Relaxed crystal structures

Hf2TcIr (P4/mmm), relaxed in r2SCAN:
{"group": "P4/mmm", "cell": {"a": 3.268, "c": 6.449}, "sites": [["Hf", "2g", 0, 0, 0.2442], ["Tc", "1c", 0.5, 0.5, 0], ["Ir", "1d", 0.5, 0.5, 0.5]]}

LiTcAl2 (Fm-3m), relaxed in r2SCAN:
{"group": "Fm-3m", "cell": {"a": 6.047}, "sites": [["Al", "8c", 0.25, 0.25, 0.25], ["Tc", "4a", 0, 0, 0], ["Li", "4b", 0.5, 0.5, 0.5]]}

Hf2TcIr (P4/mmm), relaxed in r2SCAN:
{"group": "P4/mmm", "cell": {"a": 4.565, "c": 3.301}, "sites": [["Hf", "2e", 0, 0.5, 0.5], ["Tc", "1a", 0, 0, 0], ["Ir", "1c", 0.5, 0.5, 0]]}

Hf2TcIr (Amm2), relaxed in r2SCAN:
{"group": "Amm2", "cell": {"a": 4.435, "b": 3.181, "c": 10.082}, "sites": [["Hf", "2a", 0, 0, 0.14], ["Hf", "2b", 0.5, 0, 0.848], ["Tc", "2a", 0, 0, 0.4012], ["Ir", "2b", 0.5, 0, 0.581]]}
